Relaxed structures from a DFT study of SiH2SiH2 adsorbed on Si-terminated CoSi2(111)

They can include metastable forms and reference structures, such as a clean host or a free molecule. Learned potentials proposed many of the starting structures, and made any amorphous part.

A slab (Co36H4Si74), relaxed in rev-vdW-DF2 with the first 54 atoms held:
114
Lattice="11.3475 0 0 -5.6737 9.8272 0 0 0 27.5" pbc="T T F"
Si 0 2.184 6
Si 3.783 2.184 6
Si 7.565 2.184 6
Si -1.891 5.46 6
Si 1.891 5.46 6
Si 5.674 5.46 6
Si -3.782 8.735 6
Si 0 8.735 6
Si 3.783 8.735 6
Co 1.891 1.092 6.772
Co 5.674 1.092 6.772
Co 9.456 1.092 6.772
Co 0 4.368 6.772
Co 3.783 4.368 6.772
Co 7.565 4.368 6.772
Co -1.891 7.643 6.772
Co 1.891 7.643 6.772
Co 5.674 7.643 6.772
Si 0 0 7.544
Si 3.783 0 7.544
Si 7.565 0 7.544
Si -1.891 3.276 7.544
Si 1.891 3.276 7.544
Si 5.674 3.276 7.544
Si -3.783 6.552 7.544
Si 0 6.552 7.544
Si 3.783 6.552 7.544
Si 1.891 1.092 9.088
Si 5.674 1.092 9.088
Si 9.456 1.092 9.088
Si 0 4.368 9.088
Si 3.783 4.368 9.088
Si 7.565 4.368 9.088
Si -1.891 7.643 9.088
Si 1.891 7.643 9.088
Si 5.674 7.643 9.088
Co 0 0 9.861
Co 3.783 0 9.861
Co 7.565 0 9.861
Co -1.891 3.276 9.861
Co 1.891 3.276 9.861
Co 5.674 3.276 9.861
Co -3.783 6.552 9.861
Co 0 6.552 9.861
Co 3.783 6.552 9.861
Si 0 2.184 10.633
Si 3.783 2.184 10.633
Si 7.565 2.184 10.633
Si -1.891 5.46 10.633
Si 1.891 5.46 10.633
Si 5.674 5.46 10.633
Si -3.782 8.735 10.633
Si 0 8.735 10.633
Si 3.783 8.735 10.633
Si -1.866 3.264 12.186
Si 1.914 3.267 12.182
Si 5.696 3.264 12.187
Si -3.761 6.525 12.194
Si 0.028 6.53 12.195
Si 3.796 6.528 12.196
Si -5.651 9.818 12.189
Si -1.868 9.819 12.189
Si 1.915 9.811 12.186
Co 0.023 2.182 12.944
Co 3.804 2.184 12.942
Co 7.587 2.172 12.926
Co -1.867 5.441 12.944
Co 5.688 5.44 12.944
Co -3.76 8.713 12.929
Co 0.023 8.722 12.934
Co 3.804 8.719 12.932
Co 1.909 5.435 12.967
Si 1.91 1.082 13.681
Si 5.693 1.083 13.703
Si 9.469 1.081 13.701
Si 7.58 4.353 13.722
Si -1.871 7.629 13.712
Si 1.908 7.626 13.718
Si 5.688 7.629 13.712
Si 0.015 4.356 13.752
Si 3.798 4.356 13.753
Si -0.02 2.167 15.241
Si 3.824 2.167 15.24
Si 7.577 2.167 15.225
Si -3.768 8.726 15.237
Si 0.019 8.736 15.242
Si 3.791 8.736 15.242
Si -1.877 5.444 15.252
Si 1.902 5.419 15.279
Si 5.684 5.444 15.253
Co 1.9 1.091 15.967
Co 5.691 1.087 16.016
Co 9.457 1.086 16.014
Co 7.576 4.362 16.035
Co -1.883 7.633 16.019
Co 1.902 7.617 16.025
Co 5.689 7.633 16.019
Co -0.024 4.355 16.145
Co 3.824 4.357 16.146
Si 1.899 3.222 16.671
Si 9.408 3.248 16.713
Si 5.736 3.253 16.709
Si -3.777 6.551 16.695
Si -0.006 6.594 16.676
Si 3.806 6.594 16.673
Si -5.667 9.818 16.669
Si -1.886 9.819 16.671
Si 1.897 9.81 16.708
Si 0.361 3.966 18.349
Si 3.424 3.98 18.35
H -0.057 2.729 19.084
H 3.859 2.756 19.097
H 0.529 5.066 19.348
H 3.237 5.086 19.339

A slab (Co36H4Si74), relaxed in rev-vdW-DF2 with the first 54 atoms held:
114
Lattice="11.3475 0 0 -5.6737 9.8272 0 0 0 27.5" pbc="T T F"
Si 0 2.184 6
Si 3.783 2.184 6
Si 7.565 2.184 6
Si -1.891 5.46 6
Si 1.891 5.46 6
Si 5.674 5.46 6
Si -3.782 8.735 6
Si 0 8.735 6
Si 3.783 8.735 6
Co 1.891 1.092 6.772
Co 5.674 1.092 6.772
Co 9.456 1.092 6.772
Co 0 4.368 6.772
Co 3.783 4.368 6.772
Co 7.565 4.368 6.772
Co -1.891 7.643 6.772
Co 1.891 7.643 6.772
Co 5.674 7.643 6.772
Si 0 0 7.544
Si 3.783 0 7.544
Si 7.565 0 7.544
Si -1.891 3.276 7.544
Si 1.891 3.276 7.544
Si 5.674 3.276 7.544
Si -3.783 6.552 7.544
Si 0 6.552 7.544
Si 3.783 6.552 7.544
Si 1.891 1.092 9.088
Si 5.674 1.092 9.088
Si 9.456 1.092 9.088
Si 0 4.368 9.088
Si 3.783 4.368 9.088
Si 7.565 4.368 9.088
Si -1.891 7.643 9.088
Si 1.891 7.643 9.088
Si 5.674 7.643 9.088
Co 0 0 9.861
Co 3.783 0 9.861
Co 7.565 0 9.861
Co -1.891 3.276 9.861
Co 1.891 3.276 9.861
Co 5.674 3.276 9.861
Co -3.783 6.552 9.861
Co 0 6.552 9.861
Co 3.783 6.552 9.861
Si 0 2.184 10.633
Si 3.783 2.184 10.633
Si 7.565 2.184 10.633
Si -1.891 5.46 10.633
Si 1.891 5.46 10.633
Si 5.674 5.46 10.633
Si -3.782 8.735 10.633
Si 0 8.735 10.633
Si 3.783 8.735 10.633
Si -1.864 3.259 12.193
Si 1.923 3.261 12.193
Si 5.698 3.26 12.186
Si -3.757 6.534 12.177
Si 0.032 6.527 12.198
Si 3.808 6.524 12.181
Si -5.644 9.808 12.188
Si -1.868 9.824 12.193
Si 1.907 9.801 12.185
Co 0.027 2.167 12.942
Co 7.586 2.155 12.922
Co 5.693 5.437 12.946
Co -3.752 8.726 12.947
Co 0.014 8.718 12.931
Co 3.797 8.714 12.922
Co 3.808 2.183 12.958
Co -1.862 5.442 12.952
Co 1.926 5.436 12.966
Si 1.915 1.086 13.721
Si 5.689 1.078 13.711
Si 9.476 1.078 13.69
Si 7.583 4.345 13.681
Si 0.026 4.353 13.718
Si -1.878 7.627 13.713
Si 1.906 7.629 13.698
Si 5.686 7.63 13.663
Si 3.811 4.364 13.765
Si 7.588 2.144 15.222
Si 5.718 5.462 15.25
Si -0.009 8.716 15.238
Si 3.775 8.757 15.221
Si 0.018 2.173 15.254
Si 3.81 2.206 15.277
Si -1.881 5.439 15.277
Si 1.934 5.448 15.292
Si -3.774 8.735 15.266
Co 5.655 7.667 15.929
Co 1.921 1.099 16.035
Co 5.681 1.066 16.02
Co 9.466 1.085 16
Co 7.586 4.314 15.96
Co 0.031 4.361 16.03
Co -1.902 7.625 16.019
Co 1.88 7.648 15.994
Co 3.839 4.39 16.156
Si 0.005 0.002 16.656
Si 5.742 3.204 16.692
Si -1.873 3.258 16.67
Si 1.901 3.269 16.69
Si 7.538 6.532 16.715
Si -0.007 6.555 16.673
Si 3.757 6.642 16.707
Si -1.883 9.806 16.683
Si 1.899 9.822 16.68
Si 4.522 4.889 18.29
H 3.825 6.503 18.368
Si 6.657 5.839 18.803
H 3.765 4.41 19.493
H 7.511 4.855 19.541
H 6.432 7.015 19.714

A slab (Co36H4Si74), relaxed in rev-vdW-DF2 with the first 54 atoms held:
114
Lattice="11.3475 0 0 -5.6737 9.8272 0 0 0 27.5" pbc="T T F"
Si 0 2.184 6
Si 3.783 2.184 6
Si 7.565 2.184 6
Si -1.891 5.46 6
Si 1.891 5.46 6
Si 5.674 5.46 6
Si -3.782 8.735 6
Si 0 8.735 6
Si 3.783 8.735 6
Co 1.891 1.092 6.772
Co 5.674 1.092 6.772
Co 9.456 1.092 6.772
Co 0 4.368 6.772
Co 3.783 4.368 6.772
Co 7.565 4.368 6.772
Co -1.891 7.643 6.772
Co 1.891 7.643 6.772
Co 5.674 7.643 6.772
Si 0 0 7.544
Si 3.783 0 7.544
Si 7.565 0 7.544
Si -1.891 3.276 7.544
Si 1.891 3.276 7.544
Si 5.674 3.276 7.544
Si -3.783 6.552 7.544
Si 0 6.552 7.544
Si 3.783 6.552 7.544
Si 1.891 1.092 9.088
Si 5.674 1.092 9.088
Si 9.456 1.092 9.088
Si 0 4.368 9.088
Si 3.783 4.368 9.088
Si 7.565 4.368 9.088
Si -1.891 7.643 9.088
Si 1.891 7.643 9.088
Si 5.674 7.643 9.088
Co 0 0 9.861
Co 3.783 0 9.861
Co 7.565 0 9.861
Co -1.891 3.276 9.861
Co 1.891 3.276 9.861
Co 5.674 3.276 9.861
Co -3.783 6.552 9.861
Co 0 6.552 9.861
Co 3.783 6.552 9.861
Si 0 2.184 10.633
Si 3.783 2.184 10.633
Si 7.565 2.184 10.633
Si -1.891 5.46 10.633
Si 1.891 5.46 10.633
Si 5.674 5.46 10.633
Si -3.782 8.735 10.633
Si 0 8.735 10.633
Si 3.783 8.735 10.633
Si -1.866 3.261 12.187
Si 1.918 3.263 12.185
Si 5.697 3.271 12.195
Si -3.767 6.534 12.195
Si 0.028 6.534 12.189
Si 3.808 6.537 12.182
Si -5.649 9.81 12.186
Si -1.877 9.819 12.193
Si 1.92 9.812 12.189
Co 0.024 2.17 12.929
Co 3.803 2.179 12.941
Co 7.589 2.172 12.933
Co -1.869 5.444 12.933
Co 1.922 5.442 12.946
Co -3.768 8.72 12.941
Co 0.017 8.726 12.929
Co 3.813 8.717 12.946
Co 5.686 5.453 12.966
Si 1.908 1.082 13.72
Si 5.692 1.085 13.709
Si 9.476 1.085 13.707
Si 0.016 4.354 13.707
Si 7.579 4.36 13.717
Si -1.876 7.63 13.709
Si 1.91 7.633 13.683
Si 3.8 4.357 13.75
Si 5.692 7.634 13.75
Si 0.009 2.179 15.228
Si 7.594 2.175 15.241
Si -1.869 5.439 15.241
Si 1.882 5.43 15.242
Si 0.015 8.727 15.238
Si 3.803 8.758 15.242
Si 3.793 2.18 15.25
Si 5.659 5.468 15.279
Si -3.774 8.727 15.25
Co 1.91 1.081 16.033
Co 5.684 1.082 16.016
Co 9.477 1.09 16.021
Co 0.012 4.35 16.021
Co 7.563 4.369 16.023
Co -1.877 7.639 16.016
Co 1.91 7.633 15.969
Co 3.775 4.333 16.142
Co 5.7 7.667 16.142
Si 0.027 0.051 16.712
Si 1.86 3.226 16.712
Si 5.718 3.232 16.668
Si 9.453 3.277 16.712
Si -3.722 6.535 16.668
Si 0.005 6.547 16.674
Si 3.755 6.567 16.672
Si -1.876 9.818 16.688
Si 1.897 9.825 16.674
Si 3.619 4.864 18.343
Si 5.162 7.537 18.343
H 2.338 5.117 19.08
H 4.301 8.519 19.079
H 4.662 4.469 19.342
H 6.024 6.832 19.343

A slab (Co36H4Si74), relaxed in rev-vdW-DF2 with the first 54 atoms held:
114
Lattice="11.3475 0 0 -5.6737 9.8272 0 0 0 27.5" pbc="T T F"
Si 0 2.184 6
Si 3.783 2.184 6
Si 7.565 2.184 6
Si -1.891 5.46 6
Si 1.891 5.46 6
Si 5.674 5.46 6
Si -3.782 8.735 6
Si 0 8.735 6
Si 3.783 8.735 6
Co 1.891 1.092 6.772
Co 5.674 1.092 6.772
Co 9.456 1.092 6.772
Co 0 4.368 6.772
Co 3.783 4.368 6.772
Co 7.565 4.368 6.772
Co -1.891 7.643 6.772
Co 1.891 7.643 6.772
Co 5.674 7.643 6.772
Si 0 0 7.544
Si 3.783 0 7.544
Si 7.565 0 7.544
Si -1.891 3.276 7.544
Si 1.891 3.276 7.544
Si 5.674 3.276 7.544
Si -3.783 6.552 7.544
Si 0 6.552 7.544
Si 3.783 6.552 7.544
Si 1.891 1.092 9.088
Si 5.674 1.092 9.088
Si 9.456 1.092 9.088
Si 0 4.368 9.088
Si 3.783 4.368 9.088
Si 7.565 4.368 9.088
Si -1.891 7.643 9.088
Si 1.891 7.643 9.088
Si 5.674 7.643 9.088
Co 0 0 9.861
Co 3.783 0 9.861
Co 7.565 0 9.861
Co -1.891 3.276 9.861
Co 1.891 3.276 9.861
Co 5.674 3.276 9.861
Co -3.783 6.552 9.861
Co 0 6.552 9.861
Co 3.783 6.552 9.861
Si 0 2.184 10.633
Si 3.783 2.184 10.633
Si 7.565 2.184 10.633
Si -1.891 5.46 10.633
Si 1.891 5.46 10.633
Si 5.674 5.46 10.633
Si -3.782 8.735 10.633
Si 0 8.735 10.633
Si 3.783 8.735 10.633
Si 0.027 0 12.196
Si -1.859 3.262 12.195
Si 1.91 3.26 12.182
Si 5.692 3.259 12.189
Si -3.749 6.546 12.194
Si 0.023 6.535 12.186
Si 3.802 6.536 12.189
Si -1.871 9.814 12.187
Si 1.917 9.815 12.186
Co 3.792 2.166 12.942
Co 7.588 2.17 12.934
Co -1.863 5.448 12.944
Co 1.904 5.441 12.944
Co 5.704 5.451 12.929
Co -3.759 8.733 12.944
Co 0.021 8.722 12.926
Co 3.807 8.725 12.932
Co 0.03 2.181 12.967
Si 5.691 1.08 13.703
Si 9.479 1.086 13.718
Si 3.8 4.357 13.681
Si 7.587 4.357 13.711
Si -1.871 7.638 13.721
Si 1.907 7.638 13.701
Si 5.693 7.638 13.712
Si 1.908 1.084 13.753
Si 0.017 4.361 13.752
Si 3.817 2.156 15.24
Si 7.574 2.168 15.241
Si 1.895 5.486 15.241
Si 5.688 5.452 15.237
Si 0.02 8.734 15.225
Si 3.785 8.728 15.241
Si 0.04 2.196 15.279
Si -1.871 5.456 15.252
Si -3.764 8.734 15.253
Co 5.686 1.08 16.015
Co 9.484 1.096 16.025
Co 3.787 4.361 15.967
Co 7.578 4.366 16.019
Co -1.881 7.637 16.035
Co 1.897 7.646 16.013
Co 5.69 7.636 16.019
Co 1.92 1.061 16.146
Co -0.001 4.395 16.144
Si 7.583 0.004 16.708
Si 1.942 3.296 16.672
Si 5.684 3.276 16.67
Si 9.416 3.26 16.676
Si -3.78 6.547 16.695
Si -0.001 6.607 16.714
Si 3.794 6.55 16.668
Si -1.84 9.786 16.709
Si 5.648 9.785 16.674
Si 0.534 4.269 18.347
Si 2.048 1.597 18.35
H 3.327 1.825 19.098
H 1.407 5.246 19.075
H 0.993 1.212 19.339
H -0.333 3.581 19.354
